Relaxed structures: amorphous Hf57Al31Ti6Zr6 oxide

A learned potential made each cell by melting and quenching, and DFT then relaxed it at 0 K.

A cell of the glass, with its volume free (Al10Hf20O63Ti2Zr2), relaxed in r2SCAN+rVV10:
97
Lattice="10.4366 0 0 0 10.4366 0 0 0 10.4366" pbc="T T T"
Hf 5.425 7.926 0.043
O 9.555 9.641 0.01
Al 2.054 5.897 0.056
O 1.103 4.436 0.173
O 3.792 0.634 0.358
O 1.046 7.336 0.421
Hf 7.567 10.037 0.406
O 7.485 7.817 0.481
O 3.613 5.161 0.554
O 6.498 4.326 0.899
O 6.823 1.442 0.958
Zr 2.116 2.622 0.971
Al 7.855 2.93 1.144
Hf 2.346 9.512 1.182
O 5.705 9.58 1.388
Al 5.145 1.132 1.517
O 1.379 0.838 1.642
O 9.287 6.699 1.607
O 5.354 6.778 1.778
O 4.083 2.588 1.862
Hf 7.377 5.911 1.865
O 9.35 1.919 1.968
O 8.666 4.282 2.061
Al 3.934 5.823 2.134
Al 10.137 0.283 2.272
O 0.649 9.109 2.294
O 8.432 9.86 2.259
O 1.497 3.345 2.617
O 2.334 6.482 2.558
Zr 0.365 7.191 2.775
O 3.475 9.188 2.891
O 5.509 0.766 3.209
Al 5.251 9.464 3.186
Hf 10.021 3.357 3.267
Al 4.369 3.114 3.53
O 3.956 4.812 3.554
O 6.649 8.419 3.687
O 6.904 5.662 3.76
O 6.069 3.057 3.93
O 9.8 0.332 4.04
Ti 8.347 9.405 4.05
O 0.392 5.291 4.085
O 9.327 7.856 4.282
Hf 2.386 5.762 4.64
O 1.39 7.775 4.725
O 8.722 3.852 4.773
O 3.838 2.089 4.907
Al 6.995 4.144 4.979
Hf 5.915 7.007 4.992
O 3.922 7.097 5.016
Hf 2.977 9.104 5.11
O 4.841 9.718 5.074
Hf 5.776 1.284 5.202
O 0.46 2.597 5.157
O 1.822 0.274 5.263
O 7.415 10.432 5.317
Al 0.071 0.554 5.611
O 2.76 4.228 5.907
Hf 10.174 4.377 6.125
O 6.417 5.423 6.142
Hf 2.273 2.205 6.238
O 6.777 2.776 6.223
Hf 10.329 7.631 6.217
O 9.499 9.542 6.349
O 1.243 6.019 6.481
O 9.063 6.121 6.509
O 6.619 7.898 6.617
O 0.515 1.12 7.222
O 2.866 8.71 7.154
O 6.004 0.673 7.307
Hf 7.492 9.612 7.306
O 9.059 3.412 7.502
Al 2.396 4.973 7.585
O 3.233 1.278 7.674
O 1.048 3.795 7.722
Hf 7.399 6.215 7.815
Hf 7.32 2.456 8.122
O 0.341 8.086 8.248
O 3.7 4.15 8.416
O 6.822 4.384 8.468
O 8.244 8.059 8.455
O 8.342 0.572 8.638
Ti 2.149 8.212 8.693
O 2.344 6.314 8.796
Hf 4.602 0.685 8.857
Hf 0.066 0.424 8.996
O 5.699 6.462 9.146
O 5.531 2.355 9.312
Hf 10.082 3.84 9.294
O 9.135 5.706 9.27
O 6.063 9.562 9.294
Hf 5.179 4.449 9.62
O 1.715 9.861 9.6
O 0.655 2.054 9.878
O 8.472 2.886 9.932
Hf 9.496 7.537 10.065
O 3.464 8.25 10.296

A cell of the glass, with its volume free (Al12Hf20O66Ti2Zr2), relaxed in r2SCAN+rVV10:
102
Lattice="10.8026 0 0 0 10.8026 0 0 0 10.8026" pbc="T T T"
O 5.845 6.882 0.073
O 10.063 10.766 0.193
Hf 3.895 0.064 0.254
O 3.432 7.269 0.388
O 5.98 4.168 0.63
O 5.886 0.85 0.817
Hf 7.673 7.492 0.803
O 2.082 9.747 0.804
Al 2.045 2.83 0.874
O 10.424 5.459 1.105
O 2.647 4.509 1.196
Hf 4.487 5.471 1.156
Al 0.041 7.166 1.234
O 3.172 1.587 1.283
O 7.343 9.408 1.409
Hf 6.986 2.746 1.66
O 9.561 8.189 1.703
O 0.478 2.888 1.772
O 4.474 9.645 1.803
O 8.569 1.32 1.997
Hf 2.912 8.312 2.025
Hf 9.249 10.16 2.084
O 1.384 6.919 2.261
O 7.429 6.373 2.386
Hf 1.161 4.871 2.597
Hf 6.144 10.485 2.638
O 4.173 6.835 2.844
O 8.321 3.68 2.86
O 4.943 4.46 2.992
O 0.017 0.212 3.082
O 5.918 1.733 3.101
Hf 10.002 2.295 3.247
O 2.381 3.351 3.469
O 2.134 8.945 3.841
O 7.989 10.106 3.758
Hf 4.31 2.746 3.87
O 10.671 4.082 4.045
Hf 8 5.434 4.059
O 5.316 9.862 4.306
Hf 1.646 0.035 4.422
Ti 4.537 5.881 4.388
O 3.401 1.009 4.469
O 1.667 5.661 4.477
O 9.465 6.569 4.647
O 0.673 1.871 4.908
O 6.194 6.086 4.892
O 8.927 1.366 5.254
O 3.667 4.218 5.35
Al 0.168 6.122 5.346
O 5.713 3.007 5.438
Hf 1.61 3.689 5.36
Al 8.01 10.556 5.432
Al 2.413 8.22 5.478
O 8.221 4.134 5.609
O 3.824 7.182 5.684
O 0.258 10.32 5.868
O 0.756 7.685 5.98
Hf 4.723 10.618 5.962
O 2.808 9.838 6.105
O 6.68 0.59 6.244
Hf 7.495 2.593 6.435
O 0.416 4.852 6.6
Hf 10.455 1.262 6.694
Al 10.43 8.909 6.687
O 8.7 9.445 6.7
O 4.09 1.707 6.936
Ti 4.724 3.614 6.896
O 5.553 9.03 6.962
Al 5.049 7.309 7.119
O 1.167 2.458 7.264
O 4.892 5.447 7.35
O 9.01 2.198 7.777
O 3.002 3.921 7.861
O 6.363 3.473 8.014
O 6.482 7.046 8.302
O 0.234 8.604 8.299
Zr 2.888 1.766 8.546
Hf 0.759 4.135 8.533
Al 3.447 5.623 8.501
O 3.831 7.407 8.465
Zr 7.113 9.134 8.512
O 10.689 0.427 8.569
O 1.765 5.881 8.849
O 10.184 5.663 9.032
Al 0.463 7.03 9.041
O 7.521 0.309 9.131
Hf 6.336 5.212 9.358
O 2.483 10.784 9.383
O 4.625 1.5 9.55
Hf 9.233 1.438 9.712
O 8.296 8.342 9.792
O 5.277 9.464 9.81
O 1.838 2.888 9.913
O 10.107 3.301 9.906
O 4.386 5.085 9.87
Al 6.32 1.296 9.967
Al 4.591 7.857 9.996
Hf 0.747 9.855 9.962
O 7.599 2.441 10.484
Al 9.549 4.869 10.49
O 7.988 5.561 10.465
O 0.582 7.861 10.557

A cell of the glass, with its volume free (Al10Hf20O63Ti2Zr2), relaxed in r2SCAN+rVV10:
97
Lattice="10.5373 0 0 0 10.5373 0 0 0 10.5373" pbc="T T T"
O 1.135 9.591 0.125
O 4.402 8.578 0.291
O 4.099 1.047 0.437
O 7.931 5.605 0.461
O 1.373 4.276 0.595
O 2.27 6.75 0.603
Hf 2.529 2.517 0.693
Al 8.976 7.25 0.712
O 9.529 2.669 0.994
O 6.322 10.169 1.262
O 5.243 6.028 1.378
O 9.396 10.289 1.64
Hf 5.704 1.703 1.73
Hf 3.76 7.46 1.743
O 1.456 1.166 1.942
Ti 0.774 9.551 1.861
O 4.042 3.046 2.016
Hf 1.04 5.766 1.998
O 10.266 7.902 2.002
Al 9.324 1.448 2.132
O 6.387 3.738 2.108
O 9.709 5.086 2.084
O 7.748 7.562 2.072
Al 6.487 8.767 2.276
O 7.622 1.466 2.646
O 2.262 8.549 2.73
Ti 4.842 4.631 2.822
Hf 7.821 5.188 2.759
O 3.166 5.794 2.96
O 1.42 3.859 3.138
O 4.996 8.353 3.108
Al 1.185 2.16 3.373
O 4.996 0.745 3.599
O 10.058 1.713 3.748
Zr 9.054 8.541 3.824
O 7.16 9.329 3.817
O 0.365 9.587 3.932
O 6.113 5.386 4.026
O 0.871 6.296 3.991
O 8.199 3.79 4.191
O 8.657 6.532 4.218
O 4.027 3.906 4.474
Hf 7.995 1.717 4.61
Hf 2.238 4.833 4.747
Hf 1.78 8.151 4.72
O 2.112 1.659 4.76
Hf 5.402 9.468 4.822
Hf 4.145 1.955 5.075
O 8.826 10.351 5.115
O 6.226 2.469 5.207
Al 9.9 5.892 5.316
O 3.717 8.548 5.436
Zr 0.133 0.527 5.72
O 10.415 7.667 5.664
Hf 6.851 4.37 5.772
O 2.651 6.472 5.842
O 0.525 4.565 5.852
O 1.743 9.749 6.073
O 4.569 0.297 6.182
O 9.124 2.075 6.244
O 6.065 8.264 6.435
O 8.673 4.981 6.46
O 5.322 5.425 6.628
O 3.484 2.903 6.915
Hf 4.259 7.103 6.948
Al 3.257 9.905 6.94
O 0.847 1.872 7.324
Hf 9.96 3.561 7.3
Al 10.251 8.175 7.345
O 10.198 9.924 7.418
O 6.383 3.258 7.592
O 8.742 7.448 7.657
O 3.948 8.749 8.11
Al 2.398 2.188 8.228
Hf 4.589 4.164 8.17
O 1.08 7.684 8.279
Hf 7.093 8.169 8.253
O 2.899 0.424 8.375
O 3.416 5.85 8.413
O 0.527 4.531 8.715
O 8.69 3.55 8.97
O 6.427 9.997 8.991
Hf 0.561 0.176 9.083
O 6.019 6.778 9.058
Al 7.043 3.025 9.228
Hf 1.585 6.152 9.338
O 3.34 3.178 9.417
O 9.313 0.745 9.474
Hf 4.509 10.085 9.675
O 1.316 1.862 9.76
O 5.822 4.182 9.836
O 8.271 8.471 10.123
O 6.818 1.751 10.425
Hf 9.806 4.284 10.528
Al 6.239 5.742 10.467
O 10.363 6.343 10.522
Hf 7.894 10.446 10.481

A cell of the glass, with its volume free (Al12Hf20O66Ti2Zr2), relaxed in r2SCAN+rVV10:
102
Lattice="10.5005 0 0 0 10.5005 0 0 0 10.5005" pbc="T T T"
O 1.556 0.103 0.051
O 8.267 8.098 0.245
O 8.009 2.503 0.458
O 4.404 0.305 0.584
O 0.531 3.213 0.595
Hf 2.348 4.276 0.624
O 1.644 6.329 0.653
Al 4.681 2.04 0.787
O 4.367 4.605 0.918
Hf 10.015 6.907 1.048
Al 7.836 9.791 0.996
O 2.981 2.388 1.079
Hf 6.553 7.105 1.238
O 9.416 4.97 1.394
O 2.541 8.648 1.424
Al 1.931 1.051 1.513
O 4.658 7.384 1.738
O 6.686 5.142 1.764
Al 7.549 2.133 2.123
O 5.826 2.504 2.057
O 6.583 8.991 2.08
Hf 4.359 9.417 2.125
O 8.016 0.46 2.349
O 8.37 7.045 2.518
O 0.515 1.344 2.572
O 1.826 4.559 2.577
Zr 2.592 6.889 2.643
Hf 0.07 3.413 2.707
Ti 5.134 4.367 2.735
O 0.49 7.642 2.744
O 2.751 0.263 2.887
O 8.526 3.195 3.116
Hf 8.143 5.256 3.405
O 3.992 5.552 3.454
O 5.237 10.445 3.629
O 4.051 3.082 3.724
O 3.433 8.396 3.767
O 10.065 5.146 3.893
Hf 1.076 10.172 3.981
Hf 7.244 9.959 4.069
O 6.329 4.825 4.24
O 9.575 9.846 4.279
O 0.959 3.132 4.515
O 1.857 6.216 4.579
Hf 2.677 4.356 4.69
O 6.779 1.341 4.787
Hf 4.592 1.483 4.82
Zr 10.497 6.978 4.757
O 6.073 8.455 5.058
Al 4.325 8.74 5.226
O 1.217 8.657 5.33
O 8.57 6.426 5.468
O 0.931 0.596 5.765
O 3.712 10.338 5.763
Al 5.886 5.058 5.936
O 2.891 2.219 5.958
O 7.916 9.707 6.042
O 4.2 4.666 6.057
Al 9.584 10.376 6.079
O 9.232 1.675 6.165
Hf 0.497 2.712 6.378
O 5.305 2.461 6.485
O 3.651 7.758 6.527
Hf 7.295 2.161 6.557
O 7.325 4.173 6.568
O 1.871 4.322 6.709
Al 7.03 8.267 6.652
O 6.289 6.519 6.909
O 0.495 6.896 6.885
Al 1.911 8.092 6.911
Al 2.556 0.574 6.97
O 9.949 4.285 7.411
Hf 8.424 5.701 7.46
Hf 3.67 3.254 7.632
O 5.835 8.927 7.824
O 9.813 9.858 7.805
O 1.431 1.799 7.949
O 8.276 7.686 7.961
O 1.912 9.606 7.979
O 3.853 1.13 8.175
O 6.956 1.131 8.202
Hf 1.106 5.487 8.203
Hf 4.695 7.189 8.272
O 4.747 4.972 8.443
O 2.49 7.008 8.552
O 9.454 2.099 8.974
Hf 0.328 0.563 9.064
O 2.368 4.154 9.13
Al 9.117 8.72 9.131
Hf 5.211 10.455 9.066
O 7.555 4.604 9.189
O 9.969 5.726 9.457
O 4.138 8.727 9.558
Al 7.974 1.229 9.659
O 5.222 2.779 9.758
Ti 5.766 4.585 9.874
O 5.898 6.587 9.911
O 0.144 8.216 9.931
Hf 2.149 8.541 10.024
Hf 9.303 3.849 10.09
O 9.116 10.362 10.189
O 6.743 0.113 10.391

A cell of the glass, with its volume free (Al10Hf20O65Ti2Zr3), relaxed in r2SCAN+rVV10:
100
Lattice="10.6433 0 0 0 10.6433 0 0 0 10.6433" pbc="T T T"
Hf 0.856 5.223 0.076
Hf 5.43 6.97 0.121
O 6.568 0.974 0.723
O 1.002 1.05 0.824
O 8.903 1.941 0.781
O 3.807 1.741 0.949
O 6.153 8.815 0.906
O 0.21 3.532 1.135
Al 10.27 7.714 1.067
Hf 3.694 3.655 1.264
O 8.839 8.622 1.252
O 2.333 5.298 1.507
O 10.15 5.997 1.488
Al 1.574 10.074 1.487
O 6.131 3.581 1.567
O 4.966 6.254 1.902
O 0.919 8.495 1.947
Hf 5.065 10.59 1.853
O 3.171 10.194 2.281
Zr 7.541 1.92 2.356
Hf 0.243 2.059 2.515
Hf 7.427 8.479 2.579
O 7.097 10.598 2.936
O 7.597 6.469 2.953
O 4.104 4.14 3.13
Hf 6.094 5.038 3.17
O 0.978 10.59 3.24
O 7.971 3.922 3.326
Hf 9.447 5.471 3.339
Hf 3.064 5.995 3.261
O 5.391 8.885 3.34
O 1.995 2.498 3.402
O 4.779 1.263 3.52
O 9.233 1.549 3.527
Al 0.961 8.641 3.779
O 10.487 3.715 3.932
O 10.404 7.209 3.908
O 2.604 7.831 4.004
Hf 2.809 0.713 4.06
O 4.766 6.295 4.331
O 8.367 8.877 4.33
O 7.009 1.912 4.522
O 2.013 5.274 4.813
Al 5.321 2.407 4.927
Hf 4.5 8.345 5.008
Hf 8.811 2.994 5.142
O 5.784 4.151 5.053
Hf 7.445 10.523 5.076
O 8.986 5.532 5.326
Hf 1.515 3.289 5.386
O 3.177 9.892 5.398
O 0.511 8.965 5.53
O 3.626 2.17 5.599
O 1.342 1.201 5.683
Zr 9.539 7.674 5.757
O 6.432 6.922 5.921
Al 5.25 5.6 6.031
O 5.918 9.569 6.033
O 8.762 1.086 6.168
O 10.427 3.503 6.431
O 4.011 6.873 6.577
O 5.818 1.846 6.746
O 8.359 9.304 6.742
Zr 2.096 6.307 6.8
O 7.905 3.738 6.929
O 0.134 6.435 6.879
Hf 1.573 10.232 6.914
O 2.42 4.208 6.991
Al 4.158 1.413 7.161
Hf 6.882 8.091 7.368
Hf 9.408 5.021 7.484
O 5.241 4.615 7.603
O 8.424 6.826 7.64
Al 6.409 3.247 7.674
O 2.047 8.286 7.738
Ti 8.995 0.195 7.801
O 3.339 0.058 7.875
O 10.507 10.037 8.008
O 4.038 2.318 8.676
Hf 3.432 4.232 8.717
O 1.317 1.429 8.757
O 9.153 1.689 8.925
O 2.163 5.875 8.897
O 5.938 8.219 9.083
O 7.425 10.577 9.094
O 10.289 4.328 9.245
O 6.83 2.95 9.404
Ti 2.089 8.01 9.547
Hf 2.966 0.887 9.87
Hf 0.089 2.359 9.998
Al 6.147 9.741 9.979
Al 7.728 1.489 10.067
O 2.2 3.513 10.232
O 0.487 7.262 10.222
O 4.647 4.66 10.349
O 3.574 7.446 10.331
O 4.587 10.375 10.347
O 6.998 5.786 10.408
O 1.984 9.688 10.359
Al 6.38 4.2 10.552

A cell of the glass, with its volume free (Al12Hf20O66Ti2Zr2), relaxed in r2SCAN+rVV10:
102
Lattice="10.5874 0 0 0 10.5874 0 0 0 10.5874" pbc="T T T"
O 9.242 1.013 0.127
O 1.786 1.536 0.276
Al 4.942 8.788 0.272
O 9.044 9.177 0.374
Al 0.368 0.374 0.609
Al 8.652 2.586 0.589
O 1.877 4.147 0.663
O 4.562 4.212 0.723
Hf 0.171 5.298 0.966
O 0.957 9.263 1.126
O 1.866 6.57 1.211
O 4.549 7.538 1.441
Al 4.507 1.084 1.503
O 10.103 7.137 1.548
O 5.029 10.003 1.589
Hf 6.258 3.809 1.798
Hf 3.605 5.669 1.944
O 7.258 7.714 1.921
O 5.935 1.853 2.169
Hf 1.598 2.677 2.155
O 8.037 4.905 2.32
Hf 8.878 8.733 2.308
O 0.418 0.961 2.372
O 8.235 2.386 2.355
O 10.53 3.933 2.423
O 3.334 1.713 2.637
Hf 1.448 7.887 2.739
O 5.463 5.371 2.831
O 2.849 4.191 3.113
Zr 4.492 8.749 3.272
O 2.603 9.585 3.272
Al 7.11 1.144 3.404
Hf 7.088 6.416 3.4
O 8.067 10.227 3.428
O 3.217 7.099 3.476
O 10.568 9.153 3.595
Hf 9.029 3.714 3.814
Hf 1.268 0.246 4.135
O 5.79 0.053 4.241
O 1.395 2.344 4.219
O 0.57 6.639 4.165
O 8.587 7.614 4.162
Al 3.353 2.941 4.347
O 5.177 3.261 4.429
O 5.965 7.841 4.387
O 7.635 4.843 4.813
O 7.847 2.199 4.906
Al 10.181 7.965 5.014
O 10.462 4.088 5.191
Hf 7.341 9.146 5.219
O 3.192 1.388 5.368
O 3.979 9.206 5.552
Ti 6.374 3.678 5.655
Al 0.613 5.639 5.677
O 1.156 8.732 5.721
O 2.91 3.936 5.91
Hf 4.784 0.451 6.022
O 0.465 0.709 5.981
O 9.237 9.148 6.025
Zr 1.189 2.646 6.41
O 9.926 6.709 6.414
O 2.137 6.42 6.501
O 6.88 10.498 6.578
Ti 2.757 8.416 6.676
O 5.89 2.169 6.774
O 5.746 5.021 6.777
O 7.066 7.824 7.014
Hf 8.019 1.607 7.064
Hf 3.798 5.306 7.114
O 9.948 2.538 7.416
O 0.689 4.715 7.438
O 4.23 7.394 7.432
Hf 0.162 9.733 7.373
Al 8.653 7.235 7.517
O 2.269 10.028 7.461
O 7.769 3.567 7.655
O 9.139 0.252 7.992
O 4.455 0.444 8.033
Al 5.784 7.764 8.247
O 2.231 2.318 8.299
Al 1.392 6.154 8.299
Hf 9.613 4.238 8.443
O 1.312 7.914 8.411
O 8.28 5.805 8.516
O 9.317 8.45 8.64
Al 5.387 1.761 8.691
O 4.843 3.497 8.702
Hf 6.526 4.701 8.918
O 2.823 5.197 8.867
O 7.04 1.263 9.02
Hf 2.732 0.264 9.256
O 5.668 6.36 9.293
Hf 8.082 10.127 9.493
O 0.657 10.201 9.463
O 0.157 6.04 9.629
O 6.251 8.974 9.56
Hf 3.081 3.345 9.851
O 3.5 9.272 10.023
Hf 0.186 8.178 10.187
O 4.309 1.567 10.322
O 9.774 3.745 10.402
O 7.189 3.578 10.583
